Relaxed structures from a DFT study of the coincidence interface of Rh(111) with Ta-terminated WC-type TaN(0001)

They can include metastable forms and reference structures, such as a clean host or a free molecule. Learned potentials proposed many of the starting structures, and made any amorphous part.

A periodic cell (N39Rh95Ta52), relaxed in r2SCAN with the first 42 atoms held:
186
Lattice="10.7495 0 0 -5.3747 9.3093 0 -5.3747 3.1031 24.1894" pbc="T T T"
Rh 5.736 0.168 1.137
Rh 8.477 0.408 1.122
Rh 4.348 2.437 1.122
Rh 6.998 2.615 1.066
Rh -1.001 2.745 1.137
Rh 5.51 4.932 1.137
Rh -2.58 4.999 1.122
Rh 0.326 4.951 1.134
Rh 2.937 4.978 1.134
Rh 1.608 7.226 1.134
Rh 1.76 2.622 1.19
Rh -1.126 7.148 1.19
Rh 4.236 7.385 1.19
Rh 0.379 0.377 1.332
Rh -3.879 7.311 1.332
Rh -2.38 9.466 1.332
N 1.623 5.718 21.635
N 0.799 2.875 21.652
N 3.673 3.554 21.656
N -4.192 4.278 21.687
N -1.276 5.026 21.656
N -6.252 6.426 21.652
N -3.349 7.147 21.678
N -0.427 7.853 21.652
N 2.473 8.575 21.656
N -5.403 9.31 21.678
N -2.502 10.007 21.678
N 0.404 10.711 21.687
N -7.465 11.475 21.687
Ta 0.372 4.586 23.119
Ta 3.23 5.201 23.119
Ta -4.65 5.93 23.143
Ta -1.665 6.715 23.143
Ta 1.268 7.368 23.119
Ta -6.618 8.068 23.143
Ta -3.751 8.821 23.124
Ta -0.798 9.489 23.143
Ta -5.806 11.045 23.143
Ta -2.97 11.681 23.143
Ta 5.277 3.033 23.152
Ta -2.529 3.896 23.152
Ta -8.628 10.225 23.152
Rh 5.688 1.805 3.428
Rh 8.352 1.866 3.422
Rh 4.313 4.111 3.422
Rh 6.967 4.142 3.422
Rh -1.099 4.182 3.434
Rh 1.647 4.151 3.42
Rh 0.278 6.48 3.421
Rh 2.969 6.494 3.409
Rh 1.669 8.829 3.421
Rh 3.01 1.785 3.459
Rh 0.294 1.886 3.466
Rh -2.461 6.476 3.457
Rh 5.608 6.461 3.465
Rh -3.746 8.814 3.531
Rh -1.016 8.777 3.466
Rh 4.336 8.865 3.457
Rh 4.336 1.036 5.645
Rh 7.015 1.043 5.619
Rh -1.05 1.065 5.634
Rh -2.404 3.388 5.617
Rh 0.295 3.398 5.628
Rh 2.975 3.372 5.637
Rh 5.65 3.359 5.623
Rh -3.763 5.697 5.637
Rh -1.053 5.709 5.628
Rh 1.631 5.702 5.61
Rh 4.297 5.691 5.627
Rh 0.303 8.019 5.632
Rh 2.977 8.024 5.626
Rh 1.638 1.059 5.667
Rh -5.098 8.027 5.663
Rh -2.393 8.024 5.667
Rh -1.063 2.596 7.8
Rh 1.625 2.61 7.833
Rh 6.997 2.587 7.81
Rh -2.377 4.926 7.802
Rh 0.298 4.926 7.84
Rh 2.973 4.916 7.838
Rh 5.667 4.905 7.808
Rh -3.731 7.245 7.83
Rh 1.631 7.237 7.832
Rh 4.317 7.223 7.83
Rh -1.03 7.261 7.832
Rh -5.092 9.569 7.825
Rh -2.385 9.594 7.838
Rh 0.295 9.601 7.844
Rh 2.963 9.557 7.798
Rh 4.337 2.589 7.862
Rh -2.406 1.758 9.927
Rh -3.692 4.154 9.946
Rh 0.263 1.772 10.018
Rh 2.93 1.824 10.004
Rh -1.034 4.106 10.005
Rh 1.64 4.136 10.049
Rh 4.336 4.164 9.994
Rh -5.033 6.462 10.024
Rh -2.367 6.494 10.01
Rh 0.279 6.468 10.05
Rh -6.425 8.75 10.002
Rh -3.742 8.801 10.013
Rh 1.614 8.77 9.98
Rh -1.067 8.859 10.018
Rh 2.985 6.463 10.053
Rh 5.712 3.38 12.021
Rh 1.446 10.403 11.975
Rh -2.39 3.238 12.121
Rh -6.531 10.239 12.244
Rh -1.077 10.486 12.2
Rh 0.351 3.295 12.306
Rh 3.074 3.492 12.312
Rh -3.628 5.644 12.267
Rh -1.008 5.553 12.32
Rh 4.35 5.794 12.316
Rh -5.057 7.996 12.296
Rh 0.181 8.025 12.291
Rh 2.812 8.048 12.315
Rh -2.405 8.06 12.307
Rh -3.792 10.333 12.306
Rh 1.621 5.703 12.397
Ta 5.279 3.059 14.448
Ta 2.1 10.238 14.411
Ta 2.401 2.377 14.489
Ta -2.522 3.901 14.48
Ta 0.363 4.586 14.525
Ta 3.225 5.204 14.524
Ta -4.642 5.955 14.491
Ta -1.672 6.722 14.49
Ta 1.258 7.377 14.519
Ta -6.629 8.084 14.485
Ta -3.759 8.829 14.488
Ta -0.825 9.514 14.475
Ta -5.823 11.045 14.482
N -2.099 2.164 15.931
N -4.192 4.295 15.939
N -5.41 9.319 15.945
N -2.511 10.015 15.948
N 0.388 10.724 15.924
N 0.795 2.878 15.979
N 3.671 3.562 15.971
N -1.279 5.031 15.981
N 1.618 5.725 16.002
N 4.491 6.438 15.979
N -3.351 7.156 15.952
N -0.434 7.865 15.973
N 2.462 8.592 15.961
Ta 2.448 2.377 17.375
Ta 5.34 3.091 17.36
Ta -2.523 3.819 17.368
Ta 0.375 4.534 17.388
Ta 3.272 5.243 17.387
Ta -4.591 5.961 17.374
Ta -1.693 6.682 17.377
Ta 1.211 7.399 17.383
Ta -6.649 8.118 17.373
Ta -3.756 8.828 17.369
Ta -0.854 9.54 17.368
Ta 2.038 10.266 17.352
Ta -5.823 10.984 17.371
N 0.793 2.857 18.815
N 3.693 3.562 18.813
N -4.174 4.285 18.812
N -1.285 5.009 18.816
N 1.62 5.723 18.816
N -6.235 6.44 18.815
N -3.347 7.155 18.813
N -0.447 7.873 18.813
N 2.454 8.599 18.81
N -5.407 9.309 18.812
N -2.51 10.015 18.812
N 0.387 10.733 18.807
N -7.478 11.457 18.81
Ta 0.377 4.531 20.247
Ta 3.274 5.237 20.246
Ta 1.214 7.394 20.245
Ta 5.342 3.085 20.257
Ta -2.521 3.815 20.259
Ta -4.588 5.956 20.255
Ta -1.692 6.677 20.254
Ta -6.643 8.113 20.252
Ta -3.753 8.824 20.254
Ta -0.851 9.534 20.253
Ta -8.707 10.26 20.255
Ta -5.819 10.981 20.254
Ta -2.924 11.682 20.253

A periodic cell (N39Rh97Ta52), relaxed in r2SCAN with the first 42 atoms held:
188
Lattice="10.7495 0 0 -5.3747 9.3093 0 -5.3747 3.1031 24.1894" pbc="T T T"
Rh 5.736 0.168 1.137
Rh 8.477 0.408 1.122
Rh 4.348 2.437 1.122
Rh 6.998 2.615 1.066
Rh -1.001 2.745 1.137
Rh 5.51 4.932 1.137
Rh -2.58 4.999 1.122
Rh 0.326 4.951 1.134
Rh 2.937 4.978 1.134
Rh 1.608 7.226 1.134
Rh 1.76 2.622 1.19
Rh -1.126 7.148 1.19
Rh 4.236 7.385 1.19
Rh 0.379 0.377 1.332
Rh -3.879 7.311 1.332
Rh -2.38 9.466 1.332
N 1.623 5.718 21.635
N 0.799 2.875 21.652
N 3.673 3.554 21.656
N -4.192 4.278 21.687
N -1.276 5.026 21.656
N -6.252 6.426 21.652
N -3.349 7.147 21.678
N -0.427 7.853 21.652
N 2.473 8.575 21.656
N -5.403 9.31 21.678
N -2.502 10.007 21.678
N 0.404 10.711 21.687
N -7.465 11.475 21.687
Ta 0.372 4.586 23.119
Ta 3.23 5.201 23.119
Ta -4.65 5.93 23.143
Ta -1.665 6.715 23.143
Ta 1.268 7.368 23.119
Ta -6.618 8.068 23.143
Ta -3.751 8.821 23.124
Ta -0.798 9.489 23.143
Ta -5.806 11.045 23.143
Ta -2.97 11.681 23.143
Ta 5.277 3.033 23.152
Ta -2.529 3.896 23.152
Ta -8.628 10.225 23.152
Rh 3.021 1.776 3.417
Rh 5.69 1.801 3.387
Rh 0.299 1.89 3.441
Rh 8.354 1.868 3.401
Rh 4.315 4.105 3.383
Rh 6.972 4.138 3.4
Rh -1.094 4.184 3.4
Rh 1.642 4.154 3.381
Rh -2.458 6.47 3.439
Rh 0.274 6.472 3.386
Rh 2.969 6.493 3.382
Rh 5.609 6.457 3.441
Rh -1.016 8.769 3.432
Rh 1.669 8.828 3.395
Rh 4.337 8.865 3.435
Rh -3.744 8.806 3.505
Rh 4.337 1.022 5.594
Rh 7.018 1.042 5.568
Rh -1.043 1.071 5.586
Rh 1.658 1.065 5.599
Rh 2.97 3.349 5.552
Rh -2.395 3.391 5.588
Rh 0.297 3.399 5.595
Rh 5.659 3.359 5.575
Rh -3.755 5.693 5.606
Rh -1.052 5.702 5.6
Rh 1.626 5.694 5.552
Rh 4.304 5.68 5.565
Rh -5.088 8.017 5.613
Rh -2.39 8.01 5.632
Rh 0.295 8.008 5.576
Rh 2.98 8.022 5.576
Rh 4.309 2.58 7.739
Rh 7.009 2.59 7.73
Rh 2.999 4.856 7.674
Rh 1.6 7.257 7.722
Rh -5.031 9.581 7.702
Rh 2.961 9.567 7.714
Rh -1.046 2.594 7.761
Rh 1.631 2.595 7.784
Rh -2.372 4.923 7.778
Rh 0.296 4.916 7.807
Rh 5.676 4.911 7.763
Rh -3.737 7.239 7.802
Rh -1.044 7.25 7.804
Rh 4.306 7.213 7.779
Rh -2.387 9.573 7.791
Rh 0.285 9.565 7.76
Rh 2.724 6.241 9.715
Rh -6.359 8.965 9.722
Rh -2.413 1.784 9.889
Rh 5.622 1.829 9.871
Rh -3.678 4.143 9.922
Rh 4.318 4.154 9.928
Rh 0.303 1.798 9.99
Rh 2.955 1.809 9.983
Rh -1.044 4.099 9.986
Rh 1.613 4.055 10.046
Rh -5.011 6.416 9.962
Rh 0.216 6.449 10.05
Rh -2.387 6.48 9.997
Rh 1.645 8.748 10.001
Rh -3.757 8.784 9.994
Rh -1.058 8.818 10.009
Rh 3.773 7.419 11.36
Rh 5.757 3.394 11.999
Rh 1.512 10.502 12.013
Rh -2.256 3.171 12.157
Rh -2.418 8.092 12.234
Rh -6.498 10.087 12.245
Rh -1.065 10.448 12.232
Rh 3.106 3.473 12.306
Rh -0.935 5.436 12.335
Rh -3.486 5.578 12.318
Rh -3.786 10.281 12.298
Rh 0.455 3.253 12.356
Rh 1.672 5.712 12.448
Rh -0.028 7.84 12.401
Rh -4.854 7.84 12.5
Rh 4.623 5.546 12.57
Rh 2.295 8.4 12.751
Ta 2.396 2.396 14.497
Ta 5.284 3.045 14.462
Ta -2.525 3.918 14.502
Ta -1.667 6.73 14.499
Ta -6.632 8.109 14.524
Ta -3.725 8.877 14.55
Ta -0.824 9.522 14.515
Ta 2.096 10.297 14.535
Ta -5.83 11.043 14.488
Ta 0.353 4.573 14.556
Ta 3.198 5.21 14.583
Ta -4.57 5.978 14.579
Ta 1.199 7.352 14.659
N -2.088 2.178 15.98
N 0.791 2.879 15.997
N 3.675 3.572 15.988
N -4.188 4.304 15.977
N -1.284 5.031 16.007
N 4.5 6.445 16.015
N -3.341 7.175 15.996
N -0.45 7.87 16.035
N 2.455 8.598 16.026
N -5.409 9.326 15.972
N -2.499 10.035 15.989
N 0.387 10.741 15.975
N 1.612 5.716 16.061
Ta 2.45 2.384 17.393
Ta 5.341 3.099 17.384
Ta -2.522 3.823 17.393
Ta 0.371 4.533 17.415
Ta 3.273 5.247 17.418
Ta -4.589 5.969 17.411
Ta -1.693 6.686 17.404
Ta 1.208 7.402 17.443
Ta -6.647 8.122 17.402
Ta -3.753 8.838 17.4
Ta -0.855 9.55 17.402
Ta 2.039 10.272 17.4
Ta -5.82 10.988 17.39
N 0.794 2.858 18.83
N 3.693 3.566 18.829
N -4.174 4.288 18.832
N -1.286 5.012 18.834
N 1.62 5.721 18.844
N -6.235 6.445 18.836
N -3.344 7.16 18.836
N -0.453 7.877 18.842
N 2.458 8.603 18.84
N -5.406 9.313 18.831
N -2.509 10.022 18.833
N 0.386 10.74 18.833
N -7.474 11.462 18.832
Ta 5.342 3.088 20.27
Ta -2.52 3.818 20.271
Ta 0.377 4.532 20.259
Ta 3.274 5.238 20.26
Ta -4.588 5.958 20.269
Ta -1.692 6.678 20.267
Ta 1.214 7.395 20.265
Ta -6.642 8.115 20.267
Ta -3.753 8.826 20.267
Ta -0.852 9.537 20.269
Ta -8.705 10.263 20.273
Ta -5.818 10.983 20.265
Ta -2.924 11.684 20.263

A periodic cell (N39Rh97Ta52), relaxed in r2SCAN with the first 42 atoms held:
188
Lattice="10.7495 0 0 -5.3747 9.3093 0 -5.3747 3.1031 24.1894" pbc="T T T"
Rh 5.736 0.168 1.137
Rh 8.477 0.408 1.122
Rh 4.348 2.437 1.122
Rh 6.998 2.615 1.066
Rh -1.001 2.745 1.137
Rh 5.51 4.932 1.137
Rh -2.58 4.999 1.122
Rh 0.326 4.951 1.134
Rh 2.937 4.978 1.134
Rh 1.608 7.226 1.134
Rh 1.76 2.622 1.19
Rh -1.126 7.148 1.19
Rh 4.236 7.385 1.19
Rh 0.379 0.377 1.332
Rh -3.879 7.311 1.332
Rh -2.38 9.466 1.332
N 1.623 5.718 21.635
N 0.799 2.875 21.652
N 3.673 3.554 21.656
N -4.192 4.278 21.687
N -1.276 5.026 21.656
N -6.252 6.426 21.652
N -3.349 7.147 21.678
N -0.427 7.853 21.652
N 2.473 8.575 21.656
N -5.403 9.31 21.678
N -2.502 10.007 21.678
N 0.404 10.711 21.687
N -7.465 11.475 21.687
Ta 0.372 4.586 23.119
Ta 3.23 5.201 23.119
Ta -4.65 5.93 23.143
Ta -1.665 6.715 23.143
Ta 1.268 7.368 23.119
Ta -6.618 8.068 23.143
Ta -3.751 8.821 23.124
Ta -0.798 9.489 23.143
Ta -5.806 11.045 23.143
Ta -2.97 11.681 23.143
Ta 5.277 3.033 23.152
Ta -2.529 3.896 23.152
Ta -8.628 10.225 23.152
Rh 2.993 1.796 3.435
Rh 5.674 1.816 3.401
Rh 0.271 1.899 3.441
Rh 8.331 1.878 3.4
Rh 4.295 4.125 3.395
Rh -1.119 4.195 3.383
Rh 1.623 4.167 3.383
Rh 6.948 4.156 3.387
Rh -2.488 6.48 3.417
Rh 0.261 6.485 3.381
Rh 2.952 6.511 3.386
Rh 5.587 6.48 3.432
Rh -1.028 8.781 3.441
Rh 1.655 8.84 3.4
Rh 4.316 8.877 3.439
Rh -3.767 8.824 3.505
Rh 4.308 1.043 5.586
Rh -1.082 1.081 5.606
Rh 1.597 1.073 5.613
Rh 6.994 1.054 5.588
Rh -2.435 3.404 5.575
Rh 0.252 3.417 5.565
Rh 2.942 3.393 5.576
Rh 5.628 3.386 5.568
Rh -3.798 5.718 5.594
Rh -1.1 5.738 5.552
Rh 1.604 5.729 5.552
Rh 4.273 5.725 5.576
Rh -5.133 8.05 5.632
Rh -2.421 8.016 5.599
Rh 0.28 8.029 5.595
Rh 2.949 8.045 5.6
Rh 4.291 2.637 7.714
Rh 6.974 2.62 7.73
Rh -2.435 4.964 7.739
Rh 0.192 4.96 7.674
Rh 2.97 4.97 7.722
Rh -2.451 9.552 7.702
Rh -1.099 2.614 7.763
Rh 1.579 2.649 7.779
Rh 5.627 4.956 7.76
Rh -3.779 7.266 7.791
Rh -1.082 7.275 7.784
Rh 1.595 7.271 7.807
Rh 4.286 7.264 7.805
Rh -5.126 9.602 7.802
Rh 0.255 9.594 7.761
Rh 2.935 9.577 7.778
Rh 3.054 1.7 9.722
Rh 1.53 4.505 9.714
Rh -2.462 1.789 9.922
Rh 5.613 1.874 9.889
Rh -3.741 4.202 9.872
Rh -1.075 4.169 9.927
Rh 0.173 1.808 9.962
Rh 4.24 4.186 10.001
Rh -5.098 6.493 10.01
Rh -2.425 6.522 9.983
Rh 0.191 6.56 10.047
Rh -6.458 8.812 9.997
Rh -3.778 8.847 9.993
Rh -1.108 8.824 9.99
Rh 1.558 8.839 9.986
Rh 2.964 6.573 10.051
Rh 2.023 3.008 11.36
Rh -2.451 3.301 11.999
Rh 5.827 3.425 12.016
Rh -3.682 5.684 12.232
Rh -5.046 8.032 12.231
Rh 1.363 10.353 12.156
Rh -1.278 10.566 12.242
Rh -1.058 5.557 12.306
Rh -2.467 8.122 12.298
Rh 2.659 8.075 12.334
Rh -6.689 10.213 12.319
Rh 1.597 5.679 12.448
Rh 4.289 6.091 12.407
Rh 0.075 7.964 12.356
Rh -4.045 10.266 12.498
Rh -0.022 3.205 12.571
Rh 3.613 3.796 12.75
Ta 2.447 2.363 14.524
Ta 5.352 3.019 14.535
Ta -2.522 3.885 14.461
Ta -4.608 5.935 14.516
Ta -1.641 6.71 14.496
Ta -6.603 8.062 14.499
Ta -3.717 8.771 14.55
Ta -0.788 9.511 14.488
Ta 2.139 10.21 14.502
Ta 0.396 4.609 14.583
Ta 1.267 7.391 14.556
Ta -5.803 10.952 14.58
Ta 3.252 5.268 14.659
N -2.07 2.149 15.976
N 0.815 2.863 16.015
N 3.702 3.558 16.026
N -4.158 4.277 15.974
N -1.26 5.015 15.988
N 4.524 6.438 16.036
N -3.326 7.13 15.989
N -0.419 7.859 15.996
N 2.483 8.58 16.007
N -5.382 9.289 15.997
N -2.486 10.005 15.971
N 0.414 10.702 15.98
N 1.628 5.729 16.061
Ta 2.466 2.37 17.402
Ta 5.359 3.081 17.401
Ta -2.504 3.808 17.384
Ta 0.391 4.525 17.418
Ta 3.29 5.236 17.443
Ta -4.568 5.948 17.402
Ta -1.677 6.67 17.393
Ta 1.223 7.395 17.415
Ta -6.63 8.106 17.404
Ta -3.736 8.815 17.4
Ta -0.84 9.53 17.39
Ta 2.055 10.256 17.393
Ta -5.803 10.973 17.411
N 0.807 2.851 18.836
N 3.704 3.553 18.84
N -4.158 4.279 18.833
N -1.275 5.002 18.829
N 1.628 5.72 18.844
N -6.218 6.437 18.842
N -3.333 7.145 18.832
N -0.439 7.867 18.83
N 2.467 8.591 18.835
N -5.394 9.3 18.836
N -2.498 10.008 18.831
N 0.398 10.725 18.832
N -7.466 11.454 18.832
Ta 5.35 3.081 20.273
Ta -2.514 3.813 20.27
Ta 0.382 4.529 20.26
Ta 3.28 5.234 20.265
Ta -4.581 5.952 20.269
Ta -1.686 6.673 20.263
Ta 1.219 7.391 20.259
Ta -6.637 8.11 20.267
Ta -3.746 8.82 20.267
Ta -0.846 9.531 20.265
Ta -8.7 10.257 20.271
Ta -5.813 10.978 20.269
Ta -2.918 11.678 20.267

A slab (N39Rh96Ta52), relaxed in r2SCAN with the first 42 atoms held:
187
Lattice="10.7495 0 0 -5.3747 9.3093 0 0 0 35.1124" pbc="T T F"
N 10.725 0.001 13.698
N 2.876 0.699 13.698
N 5.782 1.403 13.707
N 8.662 2.166 13.707
N 0.803 2.876 13.672
N 3.676 3.555 13.677
N 6.561 4.279 13.707
N -1.272 5.027 13.677
N 1.627 5.719 13.655
N 4.501 6.427 13.672
N -3.345 7.148 13.698
N -0.423 7.854 13.672
N 2.477 8.576 13.677
Ta 0.376 4.587 15.139
Ta 3.233 5.202 15.139
Ta 1.272 7.369 15.139
Ta -3.748 8.822 15.144
Ta 4.581 0.18 15.163
Ta 7.5 0.917 15.172
Ta -0.428 1.737 15.163
Ta 2.408 2.373 15.163
Ta 5.281 3.034 15.172
Ta 8.224 3.897 15.172
Ta 6.103 5.931 15.163
Ta -1.661 6.716 15.163
Ta 4.135 8.069 15.163
Rh 1.612 1.02 17.344
Rh 0.365 3.272 17.346
Rh 3.106 3.513 17.331
Rh -1.023 5.541 17.331
Rh 1.627 5.719 17.276
Rh 4.378 5.849 17.346
Rh 0.139 8.036 17.346
Rh -2.434 8.082 17.344
Rh 2.798 8.104 17.331
Rh 5.704 8.055 17.344
Rh 9.627 0.942 17.399
Rh 4.24 1.179 17.399
Rh 7.139 5.726 17.399
Rh 6.875 1.106 17.542
Rh 8.373 3.261 17.542
Rh 5.757 3.481 17.542
Ta 4.521 0.229 6.533
Ta 7.415 0.946 6.534
Ta -0.44 1.661 6.533
Ta 2.454 2.377 6.532
Ta 5.348 3.093 6.534
Ta 8.242 3.809 6.534
Ta 0.386 4.525 6.529
Ta 3.282 5.241 6.529
Ta 6.175 5.958 6.533
Ta -1.681 6.674 6.532
Ta 1.214 7.391 6.529
Ta 4.108 8.107 6.532
Ta -3.748 8.822 6.534
N 2.868 0.705 8
N 5.762 1.422 8.001
N 8.656 2.139 8.001
N 0.8 2.854 7.997
N 3.695 3.569 7.998
N 6.588 4.286 8.001
N -1.269 5.003 7.998
N 1.627 5.719 7.994
N 4.522 6.436 7.997
N -3.335 7.152 8
N -0.441 7.868 7.997
N 2.455 8.585 7.998
N 5.349 9.301 8
Ta 4.522 0.228 9.399
Ta 7.417 0.946 9.4
Ta -0.44 1.663 9.399
Ta 2.455 2.376 9.396
Ta 5.348 3.092 9.4
Ta 8.241 3.81 9.4
Ta 0.386 4.526 9.392
Ta 3.281 5.241 9.392
Ta 6.174 5.957 9.399
Ta -1.682 6.674 9.396
Ta 1.215 7.391 9.392
Ta 4.109 8.107 9.396
Ta -3.748 8.822 9.4
N 2.87 0.704 10.84
N 5.765 1.421 10.842
N 8.655 2.142 10.842
N 0.8 2.855 10.833
N 3.696 3.565 10.834
N 6.585 4.285 10.842
N -1.272 5.005 10.834
N 1.627 5.719 10.825
N 4.521 6.435 10.833
N -3.337 7.151 10.84
N -0.44 7.867 10.833
N 2.458 8.587 10.834
N 5.349 9.303 10.84
Ta 4.528 0.224 12.279
Ta 7.423 0.948 12.285
Ta -0.439 1.67 12.279
Ta 2.456 2.373 12.275
Ta 5.347 3.086 12.285
Ta 8.236 3.814 12.285
Ta 0.384 4.53 12.265
Ta 3.279 5.237 12.265
Ta 6.167 5.955 12.279
Ta -1.685 6.675 12.275
Ta 1.219 7.39 12.265
Ta 4.111 8.11 12.275
Ta -3.748 8.822 12.28
Rh 0.275 0.276 19.619
Rh 2.964 0.302 19.619
Rh 1.668 2.636 19.627
Rh 0.314 4.92 19.628
Rh 2.976 4.982 19.628
Rh -1.063 7.225 19.627
Rh -3.732 7.27 19.619
Rh 1.591 7.256 19.628
Rh 4.276 7.296 19.627
Rh 5.601 0.265 19.666
Rh 8.288 0.277 19.66
Rh -1.011 2.579 19.666
Rh 7.002 2.616 19.729
Rh 4.333 2.672 19.66
Rh -2.365 4.9 19.66
Rh 5.666 5.005 19.666
Rh 0.302 1.826 21.828
Rh 2.978 1.844 21.828
Rh -1.042 4.147 21.837
Rh 1.643 4.165 21.824
Rh 4.324 4.193 21.837
Rh -2.404 6.487 21.828
Rh 0.273 6.483 21.824
Rh 2.965 6.51 21.824
Rh 5.661 6.518 21.828
Rh -3.748 8.822 21.817
Rh -1.081 8.813 21.828
Rh 1.6 8.817 21.837
Rh 4.308 8.826 21.828
Rh 5.647 1.843 21.855
Rh 8.349 1.829 21.855
Rh 7.01 4.176 21.855
Rh 1.631 1.063 24.035
Rh 4.309 1.058 24.034
Rh 6.999 1.06 24.036
Rh 9.698 1.063 24.034
Rh 0.292 3.391 24.031
Rh 2.973 3.394 24.029
Rh 5.656 3.396 24.036
Rh 8.35 3.392 24.036
Rh -1.059 5.716 24.029
Rh 1.627 5.719 24.022
Rh 4.311 5.727 24.031
Rh 6.999 5.727 24.034
Rh -2.407 8.044 24.035
Rh 0.279 8.04 24.031
Rh 2.968 8.047 24.029
Rh 5.657 8.05 24.035
Rh 0.285 0.289 26.216
Rh 2.97 0.287 26.216
Rh 5.657 0.287 26.211
Rh 8.346 0.289 26.21
Rh -1.058 2.615 26.211
Rh 1.631 2.615 26.213
Rh 4.314 2.615 26.21
Rh 7.002 2.616 26.21
Rh -2.404 4.944 26.21
Rh 0.285 4.942 26.211
Rh 2.971 4.945 26.211
Rh 5.658 4.945 26.211
Rh -3.749 7.272 26.216
Rh -1.063 7.268 26.213
Rh 1.625 7.27 26.211
Rh 4.313 7.274 26.213
Rh 0.287 1.842 28.368
Rh 2.974 1.839 28.369
Rh 5.659 1.839 28.365
Rh 8.347 1.841 28.365
Rh -1.059 4.166 28.365
Rh 1.63 4.168 28.365
Rh 4.315 4.169 28.365
Rh 7 4.168 28.365
Rh -2.407 6.492 28.369
Rh 0.282 6.492 28.365
Rh 2.969 6.498 28.365
Rh 5.655 6.497 28.368
Rh -3.748 8.822 28.372
Rh -1.06 8.818 28.368
Rh 1.625 8.822 28.365
Rh 4.314 8.826 28.369
